Relaxed surfaces of PtSnO4 (P21212)

Miller indices refer to the conventional cell with roughly a = 4.6 Å, b = 4.7 Å, c = 6.4 Å. A slab's termination, or an adsorbate's site, needn't be the most stable one. Unless it was free, the lattice is the bulk crystal's, which may come from another functional.

A (110) slab (32 O, 8 Pt and 8 Sn atoms), relaxed in r2SCAN:
48
Lattice="6.3807 0 0 0 6.5675 0 0 0 26.6885" pbc="T T F"
O 2.293 1.46 7.129
O 5.68 1.45 7.138
O 4.001 3.669 8.134
Sn 4 1.58 8.223
O 0.777 3.609 8.159
Pt 0.794 1.587 8.398
Pt 5.579 4.873 8.448
Sn 2.378 4.845 8.521
O 0.795 6.136 8.479
O 3.988 6.088 8.506
O 2.436 1.741 9.624
O 5.554 1.713 9.678
O 2.368 4.711 10.513
O 5.591 4.663 10.458
O 0.785 0.268 11.506
O 4.023 0.295 11.599
Sn 2.392 1.557 11.626
Pt 5.609 1.549 11.662
Pt 0.766 4.832 11.725
O 0.781 2.824 11.837
O 4.031 2.792 11.848
Sn 3.988 4.833 11.792
O 2.336 4.926 12.997
O 5.611 4.975 13.007
O 5.611 1.349 13.681
O 2.336 1.398 13.691
O 4.031 3.532 14.84
Sn 3.988 1.491 14.896
O 0.781 3.5 14.851
Pt 0.766 1.493 14.964
Pt 5.609 4.775 15.026
Sn 2.392 4.767 15.063
O 4.023 6.03 15.09
O 0.785 6.057 15.183
O 2.368 1.614 16.176
O 5.591 1.662 16.231
O 5.554 4.611 17.01
O 2.436 4.583 17.065
O 0.795 0.188 18.209
O 3.988 0.237 18.182
Sn 2.378 1.479 18.167
Pt 5.579 1.451 18.241
Pt 0.794 4.737 18.29
O 0.777 2.715 18.53
Sn 4 4.745 18.466
O 4.001 2.656 18.555
O 2.293 4.865 19.56
O 5.68 4.874 19.551

A (100) slab (24 O, 6 Pt and 6 Sn atoms), relaxed in r2SCAN:
36
Lattice="4.6725 0 0 0 6.3807 0 0 0 27.7642" pbc="T T F"
O 0.617 0.751 7.066
O 0.703 4.112 7.102
Sn 0.124 2.424 8.056
Pt 0.037 5.624 8.18
O 3.843 0.872 9.103
O 3.921 3.984 9.122
O 1.601 2.376 9.447
O 1.588 5.624 9.376
Pt 2.361 0.801 10.422
Sn 2.389 3.993 10.435
O 3.129 2.354 11.43
O 3.152 5.613 11.426
O 0.81 0.788 11.723
O 0.825 4.03 11.758
Sn 0.034 2.386 12.731
Pt 0.019 5.616 12.727
O 3.888 0.787 13.737
O 3.889 4.02 13.67
O 1.552 5.594 14.027
O 1.553 2.361 14.095
Pt 2.355 0.765 15.037
Sn 2.37 3.995 15.033
O 3.161 2.35 16.006
O 3.147 5.592 16.041
O 0.816 0.767 16.338
O 0.793 4.027 16.334
Sn 0.053 2.387 17.329
Pt 0.025 5.58 17.342
O 3.937 4.004 18.318
O 3.924 0.756 18.388
O 1.585 2.396 18.642
O 1.506 5.509 18.661
Pt 2.373 0.757 19.585
Sn 2.46 3.957 19.708
O 3.039 2.268 20.662
O 2.953 5.63 20.698

A (010) slab (24 O, 6 Pt and 6 Sn atoms), relaxed in r2SCAN:
36
Lattice="4.6152 0 0 0 6.3807 0 0 0 27.6308" pbc="T T F"
O 3.067 5.621 6.999
O 3.168 2.272 7.06
Sn 2.433 3.957 7.92
Pt 2.345 0.753 8.017
O 1.265 5.524 8.745
O 1.374 2.394 8.788
O 3.583 0.759 9.533
O 3.687 4.008 9.508
Sn 0.051 2.387 10.31
Pt 0.016 5.582 10.297
O 1.002 0.77 11.12
O 0.951 4.029 11.154
O 3.267 2.351 11.809
O 3.317 5.592 11.838
Pt 2.328 0.766 12.645
Sn 2.343 3.996 12.65
O 1.389 2.364 13.451
O 1.353 5.591 13.485
O 3.66 0.79 14.146
O 3.697 4.016 14.179
Sn 0.036 2.385 14.981
Pt 0.02 5.614 14.986
O 1.01 0.788 15.793
O 0.959 4.029 15.822
O 3.258 2.351 16.476
O 3.309 5.611 16.511
Pt 2.323 0.798 17.334
Sn 2.358 3.994 17.321
O 1.38 2.373 18.123
O 1.275 5.622 18.098
O 3.682 3.987 18.843
O 3.573 0.856 18.886
Pt 0.038 5.628 19.614
Sn 0.125 2.424 19.711
O 0.76 0.76 20.632
O 0.86 4.109 20.57
